Relaxed structures from a DFT study of an adlayer of CH on Ru(10-11)

They can include metastable forms and reference structures, such as a clean host or a free molecule. Learned potentials proposed many of the starting structures, and made any amorphous part.

A slab (CHRu56), relaxed in rev-vdW-DF2 with the first 28 atoms held:
58
Lattice="9.7555 0 0 -4.8777 9.4871 0 0 0 22.5" pbc="T T F"
Ru 3.493 0 6
Ru 8.371 1.355 6
Ru 3.493 2.711 6
Ru -1.385 4.066 6
Ru 3.493 5.421 6
Ru -1.385 6.777 6
Ru 3.493 8.132 6
Ru 0.866 0 6.343
Ru 5.743 1.355 6.343
Ru 0.866 2.711 6.343
Ru 5.744 4.066 6.343
Ru 0.866 5.421 6.343
Ru 5.744 6.777 6.343
Ru 0.866 8.132 6.343
Ru 7.241 0 8.058
Ru 2.363 1.355 8.058
Ru 7.241 2.711 8.058
Ru 2.363 4.066 8.058
Ru -2.515 5.421 8.058
Ru 2.363 6.777 8.058
Ru -2.515 8.132 8.058
Ru 4.614 0 8.401
Ru -0.264 1.355 8.401
Ru 4.614 2.711 8.401
Ru -0.264 4.066 8.401
Ru 4.614 5.421 8.401
Ru -0.264 6.777 8.401
Ru 4.614 8.132 8.401
Ru 1.23 0.004 10.134
Ru 6.105 1.364 10.146
Ru 6.104 4.071 10.143
Ru 1.227 5.432 10.135
Ru 1.235 2.717 10.161
Ru 6.092 6.782 10.156
Ru 1.217 8.143 10.155
Ru 8.354 0.01 10.496
Ru 3.475 1.355 10.479
Ru 8.356 2.715 10.459
Ru 3.475 4.08 10.479
Ru -1.404 5.419 10.498
Ru 3.47 6.793 10.486
Ru -1.406 8.127 10.488
Ru 4.997 0.011 12.144
Ru 5.005 2.715 12.131
Ru 4.994 5.423 12.147
Ru 0.126 6.788 12.144
Ru 5.006 8.135 12.145
Ru 0.135 1.389 12.199
Ru 0.132 4.046 12.2
Ru 2.323 0.015 12.424
Ru 2.391 2.72 12.434
Ru 2.32 5.422 12.424
Ru -2.546 6.782 12.425
Ru 2.333 8.135 12.427
Ru 7.232 1.331 12.467
Ru 7.229 4.099 12.463
C -1.163 2.715 13.281
H -1.08 2.714 14.389

A slab (CHRu56), relaxed in rev-vdW-DF2 with the first 28 atoms held:
58
Lattice="9.7555 0 0 -4.8777 9.4871 0 0 0 22.5" pbc="T T F"
Ru 3.493 0 6
Ru 8.371 1.355 6
Ru 3.493 2.711 6
Ru -1.385 4.066 6
Ru 3.493 5.421 6
Ru -1.385 6.777 6
Ru 3.493 8.132 6
Ru 0.866 0 6.343
Ru 5.743 1.355 6.343
Ru 0.866 2.711 6.343
Ru 5.744 4.066 6.343
Ru 0.866 5.421 6.343
Ru 5.744 6.777 6.343
Ru 0.866 8.132 6.343
Ru 7.241 0 8.058
Ru 2.363 1.355 8.058
Ru 7.241 2.711 8.058
Ru 2.363 4.066 8.058
Ru -2.515 5.421 8.058
Ru 2.363 6.777 8.058
Ru -2.515 8.132 8.058
Ru 4.614 0 8.401
Ru -0.264 1.355 8.401
Ru 4.614 2.711 8.401
Ru -0.264 4.066 8.401
Ru 4.614 5.421 8.401
Ru -0.264 6.777 8.401
Ru 4.614 8.132 8.401
Ru 1.233 0.021 10.168
Ru 6.103 1.358 10.152
Ru 1.233 2.715 10.151
Ru 6.112 4.076 10.154
Ru 1.225 5.436 10.151
Ru 6.113 6.77 10.165
Ru 1.22 8.138 10.152
Ru 3.497 1.384 10.446
Ru -1.38 5.401 10.446
Ru 8.36 0.007 10.48
Ru 8.351 2.714 10.489
Ru 3.472 4.073 10.488
Ru 3.486 6.777 10.48
Ru -1.414 8.136 10.485
Ru 4.993 0.011 12.139
Ru 0.116 1.397 12.148
Ru 5.015 2.709 12.136
Ru 0.14 4.082 12.14
Ru 4.997 5.391 12.146
Ru 0.112 6.777 12.138
Ru 5 8.139 12.184
Ru 7.229 1.344 12.428
Ru 2.347 2.701 12.426
Ru 7.228 4.083 12.431
Ru 2.354 5.445 12.427
Ru 2.334 8.136 12.414
Ru 2.338 0.021 12.515
Ru -2.542 6.767 12.514
C -3.415 8.139 13.701
H -3.546 8.144 14.796

A slab (C4H4Ru56), relaxed in rev-vdW-DF2 with the first 28 atoms held:
64
Lattice="9.7555 0 0 -4.8777 9.4871 0 0 0 22.5" pbc="T T F"
Ru 3.493 0 6
Ru 8.371 1.355 6
Ru 3.493 2.711 6
Ru -1.385 4.066 6
Ru 3.493 5.421 6
Ru -1.385 6.777 6
Ru 3.493 8.132 6
Ru 0.866 0 6.343
Ru 5.743 1.355 6.343
Ru 0.866 2.711 6.343
Ru 5.744 4.066 6.343
Ru 0.866 5.421 6.343
Ru 5.744 6.777 6.343
Ru 0.866 8.132 6.343
Ru 7.241 0 8.058
Ru 2.363 1.355 8.058
Ru 7.241 2.711 8.058
Ru 2.363 4.066 8.058
Ru -2.515 5.421 8.058
Ru 2.363 6.777 8.058
Ru -2.515 8.132 8.058
Ru 4.614 0 8.401
Ru -0.264 1.355 8.401
Ru 4.614 2.711 8.401
Ru -0.264 4.066 8.401
Ru 4.614 5.421 8.401
Ru -0.264 6.777 8.401
Ru 4.614 8.132 8.401
Ru 1.23 2.714 10.136
Ru 6.107 4.068 10.108
Ru 1.226 5.425 10.137
Ru 1.236 8.142 10.093
Ru -3.643 9.484 10.095
Ru 6.093 1.354 10.153
Ru 6.094 6.783 10.153
Ru 3.464 1.359 10.449
Ru 3.467 6.781 10.45
Ru 8.354 0.012 10.484
Ru 8.345 2.719 10.46
Ru 3.47 4.07 10.48
Ru -1.41 5.419 10.464
Ru -1.403 8.128 10.48
Ru 4.959 0.027 12.186
Ru 0.117 1.377 12.174
Ru 4.983 2.693 12.171
Ru 4.979 5.444 12.17
Ru 0.115 6.766 12.175
Ru 4.956 8.109 12.189
Ru 0.065 4.067 12.251
Ru 2.301 8.148 12.442
Ru -2.577 9.478 12.44
Ru 7.243 1.307 12.459
Ru 2.366 2.754 12.464
Ru 7.225 4.069 12.482
Ru 2.363 5.386 12.463
Ru -2.51 6.831 12.457
C 3.702 1.353 13.284
C -1.153 2.614 13.31
C -1.153 5.524 13.31
C 3.7 6.78 13.287
H 3.785 1.359 14.39
H -1.067 2.64 14.414
H -1.075 5.495 14.414
H 3.786 6.774 14.393

A slab (C4H4Ru56), relaxed in rev-vdW-DF2 with the first 28 atoms held:
64
Lattice="9.7555 0 0 -4.8777 9.4871 0 0 0 22.5" pbc="T T F"
Ru 3.493 0 6
Ru 8.371 1.355 6
Ru 3.493 2.711 6
Ru -1.385 4.066 6
Ru 3.493 5.421 6
Ru -1.385 6.777 6
Ru 3.493 8.132 6
Ru 0.866 0 6.343
Ru 5.743 1.355 6.343
Ru 0.866 2.711 6.343
Ru 5.744 4.066 6.343
Ru 0.866 5.421 6.343
Ru 5.744 6.777 6.343
Ru 0.866 8.132 6.343
Ru 7.241 0 8.058
Ru 2.363 1.355 8.058
Ru 7.241 2.711 8.058
Ru 2.363 4.066 8.058
Ru -2.515 5.421 8.058
Ru 2.363 6.777 8.058
Ru -2.515 8.132 8.058
Ru 4.614 0 8.401
Ru -0.264 1.355 8.401
Ru 4.614 2.711 8.401
Ru -0.264 4.066 8.401
Ru 4.614 5.421 8.401
Ru -0.264 6.777 8.401
Ru 4.614 8.132 8.401
Ru 1.224 0.007 10.138
Ru 6.101 1.365 10.13
Ru 1.221 2.729 10.11
Ru 6.11 4.069 10.095
Ru 1.224 5.411 10.111
Ru 6.104 6.773 10.129
Ru 1.226 8.13 10.136
Ru 3.469 1.356 10.464
Ru 8.349 2.71 10.478
Ru 3.473 4.071 10.487
Ru -1.409 5.432 10.478
Ru 3.464 6.782 10.463
Ru -1.409 8.148 10.46
Ru 3.469 9.477 10.463
Ru 0.086 4.07 12.137
Ru 4.965 0.003 12.236
Ru 0.108 1.35 12.173
Ru 4.974 2.703 12.19
Ru 4.982 5.44 12.189
Ru 0.115 6.793 12.172
Ru 4.967 8.135 12.236
Ru 2.306 2.732 12.445
Ru 7.159 4.066 12.405
Ru 2.309 5.403 12.446
Ru 7.234 1.395 12.456
Ru -2.514 6.744 12.457
Ru 2.394 8.144 12.501
Ru -2.486 9.483 12.503
C 8.624 0.105 13.312
C 3.722 1.461 13.31
C 3.721 6.676 13.307
C -1.129 8.036 13.313
H 8.713 0.077 14.416
H 3.809 1.43 14.414
H 3.813 6.707 14.411
H -1.033 8.061 14.416

A slab (C4H4Ru56), relaxed in rev-vdW-DF2 with the first 28 atoms held:
64
Lattice="9.7555 0 0 -4.8777 9.4871 0 0 0 22.5" pbc="T T F"
Ru 3.493 0 6
Ru 8.371 1.355 6
Ru 3.493 2.711 6
Ru -1.385 4.066 6
Ru 3.493 5.421 6
Ru -1.385 6.777 6
Ru 3.493 8.132 6
Ru 0.866 0 6.343
Ru 5.743 1.355 6.343
Ru 0.866 2.711 6.343
Ru 5.744 4.066 6.343
Ru 0.866 5.421 6.343
Ru 5.744 6.777 6.343
Ru 0.866 8.132 6.343
Ru 7.241 0 8.058
Ru 2.363 1.355 8.058
Ru 7.241 2.711 8.058
Ru 2.363 4.066 8.058
Ru -2.515 5.421 8.058
Ru 2.363 6.777 8.058
Ru -2.515 8.132 8.058
Ru 4.614 0 8.401
Ru -0.264 1.355 8.401
Ru 4.614 2.711 8.401
Ru -0.264 4.066 8.401
Ru 4.614 5.421 8.401
Ru -0.264 6.777 8.401
Ru 4.614 8.132 8.401
Ru 1.227 0.015 10.13
Ru 6.109 1.356 10.089
Ru 1.221 2.723 10.115
Ru 6.104 4.063 10.136
Ru 1.221 5.415 10.118
Ru 6.112 6.774 10.119
Ru 1.213 8.134 10.152
Ru -1.411 8.143 10.446
Ru 3.475 1.37 10.484
Ru 8.349 2.71 10.481
Ru 3.465 4.078 10.462
Ru -1.411 5.425 10.473
Ru 3.468 6.777 10.479
Ru 3.47 9.47 10.46
Ru 0.106 4.074 12.121
Ru 0.088 1.342 12.182
Ru 4.973 2.735 12.184
Ru 0.093 6.791 12.166
Ru 4.971 8.147 12.237
Ru 0.097 9.471 12.175
Ru 4.961 5.406 12.252
Ru 7.176 1.39 12.441
Ru 7.224 4.075 12.417
Ru 2.353 0.022 12.452
Ru 2.315 2.666 12.452
Ru 2.361 5.42 12.493
Ru -2.524 6.749 12.457
Ru 2.396 8.146 12.505
C 8.584 0.121 13.323
C 3.694 3.951 13.323
C 3.752 6.779 13.336
C -1.158 8.13 13.282
H 8.682 0.083 14.425
H 3.79 3.99 14.425
H 3.849 6.778 14.439
H -1.073 8.123 14.388

A slab (C4H4Ru56), relaxed in rev-vdW-DF2 with the first 28 atoms held:
64
Lattice="9.7555 0 0 -4.8777 9.4871 0 0 0 22.5" pbc="T T F"
Ru 3.493 0 6
Ru 8.371 1.355 6
Ru 3.493 2.711 6
Ru -1.385 4.066 6
Ru 3.493 5.421 6
Ru -1.385 6.777 6
Ru 3.493 8.132 6
Ru 0.866 0 6.343
Ru 5.743 1.355 6.343
Ru 0.866 2.711 6.343
Ru 5.744 4.066 6.343
Ru 0.866 5.421 6.343
Ru 5.744 6.777 6.343
Ru 0.866 8.132 6.343
Ru 7.241 0 8.058
Ru 2.363 1.355 8.058
Ru 7.241 2.711 8.058
Ru 2.363 4.066 8.058
Ru -2.515 5.421 8.058
Ru 2.363 6.777 8.058
Ru -2.515 8.132 8.058
Ru 4.614 0 8.401
Ru -0.264 1.355 8.401
Ru 4.614 2.711 8.401
Ru -0.264 4.066 8.401
Ru 4.614 5.421 8.401
Ru -0.264 6.777 8.401
Ru 4.614 8.132 8.401
Ru 6.117 1.364 10.111
Ru 1.224 2.719 10.116
Ru 1.221 5.425 10.117
Ru 6.103 6.769 10.099
Ru 1.221 0.007 10.15
Ru 6.092 4.072 10.162
Ru 1.221 8.13 10.157
Ru 3.457 4.074 10.446
Ru -1.417 8.134 10.442
Ru 3.464 9.482 10.444
Ru 3.483 1.362 10.492
Ru 8.35 2.718 10.474
Ru -1.399 5.428 10.49
Ru 3.478 6.773 10.502
Ru 0.107 4.074 12.13
Ru 4.986 0.018 12.221
Ru 0.088 1.332 12.198
Ru 4.971 2.723 12.229
Ru 4.966 5.372 12.199
Ru 0.087 6.827 12.199
Ru 4.995 8.152 12.174
Ru 2.309 2.691 12.445
Ru 7.263 4.109 12.424
Ru -2.569 6.757 12.444
Ru 2.362 0.031 12.452
Ru 7.242 1.374 12.479
Ru 2.318 5.454 12.454
Ru 2.4 8.089 12.464
C 3.667 4.071 13.315
C -1.181 8.124 13.307
C 3.75 9.457 13.318
C 5.597 1.36 13.628
H 3.709 4.088 14.423
H -1.142 8.113 14.415
H 3.854 9.411 14.42
H 5.478 1.355 14.723

A slab (C7H7Ru56), relaxed in rev-vdW-DF2 with the first 28 atoms held:
70
Lattice="9.7555 0 0 -4.8777 9.4871 0 0 0 22.5" pbc="T T F"
Ru 3.493 0 6
Ru 8.371 1.355 6
Ru 3.493 2.711 6
Ru -1.385 4.066 6
Ru 3.493 5.421 6
Ru -1.385 6.777 6
Ru 3.493 8.132 6
Ru 0.866 0 6.343
Ru 5.743 1.355 6.343
Ru 0.866 2.711 6.343
Ru 5.744 4.066 6.343
Ru 0.866 5.421 6.343
Ru 5.744 6.777 6.343
Ru 0.866 8.132 6.343
Ru 7.241 0 8.058
Ru 2.363 1.355 8.058
Ru 7.241 2.711 8.058
Ru 2.363 4.066 8.058
Ru -2.515 5.421 8.058
Ru 2.363 6.777 8.058
Ru -2.515 8.132 8.058
Ru 4.614 0 8.401
Ru -0.264 1.355 8.401
Ru 4.614 2.711 8.401
Ru -0.264 4.066 8.401
Ru 4.614 5.421 8.401
Ru -0.264 6.777 8.401
Ru 4.614 8.132 8.401
Ru 1.215 0.002 10.092
Ru 6.093 1.357 10.092
Ru 1.215 2.712 10.093
Ru 6.093 4.068 10.092
Ru 1.215 5.423 10.092
Ru 6.093 6.778 10.092
Ru 1.215 8.133 10.093
Ru 8.342 0 10.459
Ru 3.465 1.356 10.459
Ru 8.342 2.711 10.459
Ru 3.465 4.066 10.459
Ru -1.413 5.422 10.459
Ru 3.465 6.777 10.459
Ru -1.413 8.132 10.459
Ru 4.943 0.001 12.222
Ru 0.065 1.357 12.222
Ru 4.943 2.712 12.222
Ru 0.065 4.067 12.222
Ru 4.942 5.422 12.222
Ru 0.065 6.778 12.222
Ru 4.943 8.133 12.222
Ru 2.367 0.002 12.478
Ru 7.245 1.357 12.479
Ru 2.367 2.712 12.479
Ru 7.245 4.067 12.478
Ru 2.367 5.423 12.479
Ru -2.51 6.778 12.479
Ru 2.367 8.133 12.479
C 8.614 0 13.339
C 3.736 1.355 13.339
C -1.141 2.711 13.339
C 3.736 4.066 13.339
C -1.143 5.421 13.339
C 3.736 6.776 13.339
C -1.142 8.132 13.339
H 3.834 1.354 14.439
H -1.043 2.709 14.439
H 3.834 4.065 14.439
H -1.045 5.421 14.439
H 3.834 6.775 14.439
H -1.043 8.13 14.439
H 3.834 9.486 14.439

A slab (C7H7Ru56), relaxed in rev-vdW-DF2 with the first 28 atoms held:
70
Lattice="9.7555 0 0 -4.8777 9.4871 0 0 0 22.5" pbc="T T F"
Ru 3.493 0 6
Ru 8.371 1.355 6
Ru 3.493 2.711 6
Ru -1.385 4.066 6
Ru 3.493 5.421 6
Ru -1.385 6.777 6
Ru 3.493 8.132 6
Ru 0.866 0 6.343
Ru 5.743 1.355 6.343
Ru 0.866 2.711 6.343
Ru 5.744 4.066 6.343
Ru 0.866 5.421 6.343
Ru 5.744 6.777 6.343
Ru 0.866 8.132 6.343
Ru 7.241 0 8.058
Ru 2.363 1.355 8.058
Ru 7.241 2.711 8.058
Ru 2.363 4.066 8.058
Ru -2.515 5.421 8.058
Ru 2.363 6.777 8.058
Ru -2.515 8.132 8.058
Ru 4.614 0 8.401
Ru -0.264 1.355 8.401
Ru 4.614 2.711 8.401
Ru -0.264 4.066 8.401
Ru 4.614 5.421 8.401
Ru -0.264 6.777 8.401
Ru 4.614 8.132 8.401
Ru 1.234 0.004 10.091
Ru 6.098 1.349 10.124
Ru 1.215 2.696 10.117
Ru 6.114 4.067 10.115
Ru 1.213 5.439 10.119
Ru 6.095 6.786 10.126
Ru 1.234 8.128 10.088
Ru 3.492 1.385 10.428
Ru -1.401 2.735 10.427
Ru -1.399 5.401 10.428
Ru 3.493 6.748 10.429
Ru 3.464 4.067 10.477
Ru -1.404 8.135 10.481
Ru 3.473 9.485 10.481
Ru 4.956 0.02 12.21
Ru 0.07 1.394 12.164
Ru 4.94 2.717 12.237
Ru 0.072 4.066 12.221
Ru 4.934 5.418 12.238
Ru 0.065 6.744 12.168
Ru 4.953 8.116 12.213
Ru 7.226 1.324 12.517
Ru 2.376 2.694 12.486
Ru 7.259 4.066 12.493
Ru 2.372 5.44 12.485
Ru -2.533 6.808 12.515
Ru 2.298 8.136 12.489
Ru -2.578 9.481 12.49
C -1.125 2.643 13.336
C 3.727 4.066 13.341
C -1.127 5.488 13.334
C 3.723 1.279 13.363
C 3.72 6.852 13.365
C -3.407 8.147 13.723
C 1.472 9.475 13.723
H -0.994 2.711 14.432
H 3.811 4.065 14.444
H -1.004 5.422 14.431
H 3.853 1.393 14.454
H 3.845 6.739 14.457
H 6.183 0.024 14.811
H -3.567 8.106 14.812

A slab (C7H7Ru56), relaxed in rev-vdW-DF2 with the first 28 atoms held:
70
Lattice="9.7555 0 0 -4.8777 9.4871 0 0 0 22.5" pbc="T T F"
Ru 3.493 0 6
Ru 8.371 1.355 6
Ru 3.493 2.711 6
Ru -1.385 4.066 6
Ru 3.493 5.421 6
Ru -1.385 6.777 6
Ru 3.493 8.132 6
Ru 0.866 0 6.343
Ru 5.743 1.355 6.343
Ru 0.866 2.711 6.343
Ru 5.744 4.066 6.343
Ru 0.866 5.421 6.343
Ru 5.744 6.777 6.343
Ru 0.866 8.132 6.343
Ru 7.241 0 8.058
Ru 2.363 1.355 8.058
Ru 7.241 2.711 8.058
Ru 2.363 4.066 8.058
Ru -2.515 5.421 8.058
Ru 2.363 6.777 8.058
Ru -2.515 8.132 8.058
Ru 4.614 0 8.401
Ru -0.264 1.355 8.401
Ru 4.614 2.711 8.401
Ru -0.264 4.066 8.401
Ru 4.614 5.421 8.401
Ru -0.264 6.777 8.401
Ru 4.614 8.132 8.401
Ru 1.225 0.002 10.105
Ru 6.102 1.355 10.104
Ru 1.199 2.73 10.114
Ru 6.107 4.064 10.113
Ru 1.228 5.42 10.07
Ru 6.107 6.783 10.116
Ru 1.202 8.115 10.111
Ru 8.354 2.68 10.421
Ru -1.401 8.164 10.422
Ru 3.464 1.363 10.466
Ru 3.479 4.065 10.466
Ru -1.418 5.422 10.469
Ru 3.476 6.778 10.468
Ru 3.461 9.481 10.466
Ru 0.066 1.361 12.224
Ru 4.922 2.695 12.234
Ru 0.075 4.064 12.161
Ru 0.079 6.782 12.16
Ru 4.925 8.15 12.235
Ru 0.069 9.483 12.224
Ru 4.936 5.423 12.27
Ru 7.25 1.397 12.486
Ru 2.361 2.696 12.476
Ru 7.217 4.095 12.514
Ru 2.338 5.422 12.467
Ru -2.534 6.746 12.515
Ru 2.361 8.149 12.478
Ru -2.504 9.446 12.486
C 8.6 0.028 13.341
C 3.721 1.326 13.34
C -1.112 2.804 13.338
C -1.11 8.035 13.339
C 3.698 4.053 13.355
C 3.699 6.789 13.356
C 6.387 5.423 13.747
H 8.69 0.02 14.443
H 3.809 1.334 14.443
H -0.99 2.723 14.433
H -0.981 8.12 14.433
H 3.793 4.025 14.455
H 3.794 6.816 14.456
H 6.23 5.422 14.836

A slab (C7H7Ru56), relaxed in rev-vdW-DF2 with the first 28 atoms held:
70
Lattice="9.7555 0 0 -4.8777 9.4871 0 0 0 22.5" pbc="T T F"
Ru 3.493 0 6
Ru 8.371 1.355 6
Ru 3.493 2.711 6
Ru -1.385 4.066 6
Ru 3.493 5.421 6
Ru -1.385 6.777 6
Ru 3.493 8.132 6
Ru 0.866 0 6.343
Ru 5.743 1.355 6.343
Ru 0.866 2.711 6.343
Ru 5.744 4.066 6.343
Ru 0.866 5.421 6.343
Ru 5.744 6.777 6.343
Ru 0.866 8.132 6.343
Ru 7.241 0 8.058
Ru 2.363 1.355 8.058
Ru 7.241 2.711 8.058
Ru 2.363 4.066 8.058
Ru -2.515 5.421 8.058
Ru 2.363 6.777 8.058
Ru -2.515 8.132 8.058
Ru 4.614 0 8.401
Ru -0.264 1.355 8.401
Ru 4.614 2.711 8.401
Ru -0.264 4.066 8.401
Ru 4.614 5.421 8.401
Ru -0.264 6.777 8.401
Ru 4.614 8.132 8.401
Ru 6.088 1.369 10.116
Ru 1.228 2.711 10.098
Ru 6.099 4.067 10.079
Ru 1.229 5.423 10.1
Ru 6.091 6.768 10.114
Ru 1.214 8.141 10.099
Ru -3.666 9.48 10.101
Ru 3.457 1.335 10.449
Ru 3.459 6.796 10.449
Ru 8.347 0.007 10.479
Ru 8.342 2.704 10.457
Ru 3.481 4.069 10.467
Ru -1.415 5.428 10.457
Ru -1.41 8.127 10.479
Ru 4.935 0.034 12.235
Ru 0.082 1.356 12.236
Ru 4.969 2.734 12.202
Ru 0.04 4.067 12.247
Ru 4.971 5.4 12.201
Ru 0.083 6.778 12.234
Ru 4.937 8.097 12.237
Ru 2.318 2.755 12.438
Ru 2.325 5.377 12.44
Ru 2.364 0.018 12.486
Ru 7.277 1.331 12.487
Ru 7.245 4.065 12.478
Ru -2.479 6.804 12.486
Ru 2.364 8.118 12.488
C 3.711 1.474 13.327
C 3.71 6.658 13.329
C -1.123 8.158 13.341
C 3.754 9.459 13.341
C -1.131 2.689 13.377
C -1.127 5.441 13.376
C 5.58 4.067 13.625
H 3.754 1.432 14.432
H 3.756 6.701 14.434
H -1.032 8.152 14.444
H 3.847 9.466 14.443
H -1.029 2.648 14.476
H -1.026 5.484 14.474
H 5.427 4.067 14.715

A slab (C9H9Ru56), relaxed in rev-vdW-DF2 with the first 28 atoms held:
74
Lattice="9.7555 0 0 -4.8777 9.4871 0 0 0 22.5" pbc="T T F"
Ru 3.493 0 6
Ru 8.371 1.355 6
Ru 3.493 2.711 6
Ru -1.385 4.066 6
Ru 3.493 5.421 6
Ru -1.385 6.777 6
Ru 3.493 8.132 6
Ru 0.866 0 6.343
Ru 5.743 1.355 6.343
Ru 0.866 2.711 6.343
Ru 5.744 4.066 6.343
Ru 0.866 5.421 6.343
Ru 5.744 6.777 6.343
Ru 0.866 8.132 6.343
Ru 7.241 0 8.058
Ru 2.363 1.355 8.058
Ru 7.241 2.711 8.058
Ru 2.363 4.066 8.058
Ru -2.515 5.421 8.058
Ru 2.363 6.777 8.058
Ru -2.515 8.132 8.058
Ru 4.614 0 8.401
Ru -0.264 1.355 8.401
Ru 4.614 2.711 8.401
Ru -0.264 4.066 8.401
Ru 4.614 5.421 8.401
Ru -0.264 6.777 8.401
Ru 4.614 8.132 8.401
Ru 6.097 1.376 10.138
Ru 1.219 2.693 10.134
Ru 6.101 4.068 10.089
Ru 1.225 5.423 10.117
Ru 6.071 6.779 10.129
Ru 1.225 8.129 10.114
Ru -3.657 9.482 10.089
Ru 3.468 1.327 10.41
Ru -1.405 2.739 10.412
Ru 3.469 6.776 10.381
Ru 8.344 0 10.487
Ru 3.467 4.066 10.487
Ru -1.411 5.432 10.479
Ru -1.409 8.123 10.483
Ru 0.068 1.328 12.207
Ru 4.946 2.741 12.208
Ru 4.951 5.418 12.21
Ru 0.049 6.778 12.245
Ru 4.95 8.134 12.214
Ru 4.933 0.023 12.289
Ru 0.06 4.045 12.287
Ru 2.37 0.035 12.495
Ru 7.242 1.302 12.505
Ru 2.359 2.761 12.501
Ru 7.25 4.033 12.497
Ru 2.328 5.437 12.518
Ru -2.479 6.778 12.484
Ru 2.325 8.119 12.515
C 3.762 1.485 13.418
C -1.121 2.58 13.418
C -1.152 5.419 13.39
C 3.789 6.775 13.391
C -1.156 8.133 13.391
C 5.559 4.083 13.626
C -4.2 9.474 13.627
C 1.547 4.073 13.755
C 1.54 9.483 13.754
H 3.875 1.439 14.513
H -1.003 2.627 14.513
H -1.041 5.495 14.485
H 3.875 6.777 14.491
H -1.044 8.06 14.486
H 0.517 0.001 14.715
H 5.398 4.075 14.715
H 1.404 4.069 14.847
H 1.397 9.48 14.846

A slab (C9H9Ru56), relaxed in rev-vdW-DF2 with the first 28 atoms held:
74
Lattice="9.7555 0 0 -4.8777 9.4871 0 0 0 22.5" pbc="T T F"
Ru 3.493 0 6
Ru 8.371 1.355 6
Ru 3.493 2.711 6
Ru -1.385 4.066 6
Ru 3.493 5.421 6
Ru -1.385 6.777 6
Ru 3.493 8.132 6
Ru 0.866 0 6.343
Ru 5.743 1.355 6.343
Ru 0.866 2.711 6.343
Ru 5.744 4.066 6.343
Ru 0.866 5.421 6.343
Ru 5.744 6.777 6.343
Ru 0.866 8.132 6.343
Ru 7.241 0 8.058
Ru 2.363 1.355 8.058
Ru 7.241 2.711 8.058
Ru 2.363 4.066 8.058
Ru -2.515 5.421 8.058
Ru 2.363 6.777 8.058
Ru -2.515 8.132 8.058
Ru 4.614 0 8.401
Ru -0.264 1.355 8.401
Ru 4.614 2.711 8.401
Ru -0.264 4.066 8.401
Ru 4.614 5.421 8.401
Ru -0.264 6.777 8.401
Ru 4.614 8.132 8.401
Ru 6.095 1.366 10.099
Ru 1.235 2.712 10.149
Ru 6.096 4.053 10.098
Ru 1.232 5.432 10.113
Ru 6.087 6.76 10.108
Ru 1.208 8.15 10.108
Ru -3.647 9.477 10.112
Ru 3.473 6.818 10.422
Ru -1.407 8.091 10.423
Ru 3.471 1.329 10.453
Ru 8.346 2.71 10.454
Ru 3.472 4.096 10.453
Ru -1.404 5.428 10.471
Ru 3.476 9.481 10.471
Ru 4.956 0.014 12.188
Ru 4.989 2.71 12.242
Ru 4.957 5.405 12.188
Ru 0.057 6.815 12.233
Ru 4.935 8.092 12.233
Ru 0.055 1.341 12.295
Ru 0.056 4.08 12.296
Ru 2.341 0.028 12.505
Ru 7.264 1.339 12.482
Ru 7.264 4.082 12.483
Ru 2.345 5.393 12.509
Ru -2.49 6.836 12.48
Ru 2.389 8.073 12.48
Ru 2.278 2.709 12.565
C -1.161 2.71 13.443
C -1.157 5.479 13.377
C 3.772 6.681 13.378
C -1.106 8.224 13.376
C 3.718 9.428 13.376
C 5.574 1.287 13.617
C 5.575 4.129 13.618
C 1.522 1.284 13.773
C 1.523 4.141 13.774
H -1.039 2.709 14.537
H -1.052 5.534 14.475
H 3.87 6.785 14.473
H -1.011 8.125 14.472
H 3.825 9.373 14.473
H 5.454 1.301 14.711
H 5.457 4.117 14.712
H 1.334 1.283 14.858
H 1.334 4.14 14.859

A slab (C9H9Ru56), relaxed in rev-vdW-DF2 with the first 28 atoms held:
74
Lattice="9.7555 0 0 -4.8777 9.4871 0 0 0 22.5" pbc="T T F"
Ru 3.493 0 6
Ru 8.371 1.355 6
Ru 3.493 2.711 6
Ru -1.385 4.066 6
Ru 3.493 5.421 6
Ru -1.385 6.777 6
Ru 3.493 8.132 6
Ru 0.866 0 6.343
Ru 5.743 1.355 6.343
Ru 0.866 2.711 6.343
Ru 5.744 4.066 6.343
Ru 0.866 5.421 6.343
Ru 5.744 6.777 6.343
Ru 0.866 8.132 6.343
Ru 7.241 0 8.058
Ru 2.363 1.355 8.058
Ru 7.241 2.711 8.058
Ru 2.363 4.066 8.058
Ru -2.515 5.421 8.058
Ru 2.363 6.777 8.058
Ru -2.515 8.132 8.058
Ru 4.614 0 8.401
Ru -0.264 1.355 8.401
Ru 4.614 2.711 8.401
Ru -0.264 4.066 8.401
Ru 4.614 5.421 8.401
Ru -0.264 6.777 8.401
Ru 4.614 8.132 8.401
Ru 1.21 0.005 10.082
Ru 6.098 1.347 10.122
Ru 1.206 2.724 10.105
Ru 6.107 4.067 10.145
Ru 1.222 5.424 10.067
Ru 6.113 6.78 10.114
Ru 1.212 8.125 10.111
Ru 8.333 2.674 10.438
Ru -1.393 5.448 10.442
Ru -1.409 8.163 10.42
Ru 3.483 9.464 10.442
Ru 3.47 1.355 10.479
Ru 3.468 4.058 10.454
Ru 3.466 6.787 10.46
Ru 0.055 1.368 12.22
Ru 0.072 4.094 12.176
Ru 0.079 6.762 12.187
Ru 4.936 8.148 12.225
Ru 0.03 9.441 12.235
Ru 4.937 2.686 12.278
Ru 4.917 5.43 12.276
Ru 2.384 2.681 12.473
Ru 2.365 5.425 12.467
Ru -2.537 6.729 12.499
Ru 2.388 8.185 12.481
Ru -2.53 9.437 12.473
Ru 7.263 1.405 12.575
Ru 7.178 4.039 12.636
C 8.649 0.017 13.377
C 3.689 1.298 13.352
C -0.944 2.812 13.401
C 3.686 4.046 13.396
C 3.71 6.818 13.377
C -1.127 8.026 13.368
C 0.695 5.43 13.606
C 6.242 2.636 13.784
C 6.378 5.497 13.774
H 3.787 1.278 14.452
H -0.891 2.749 14.499
H 3.791 4.017 14.493
H 3.824 6.871 14.473
H -1.044 8.128 14.465
H 3.893 9.444 14.473
H 0.526 5.42 14.694
H 6.095 2.623 14.875
H 6.159 5.523 14.853
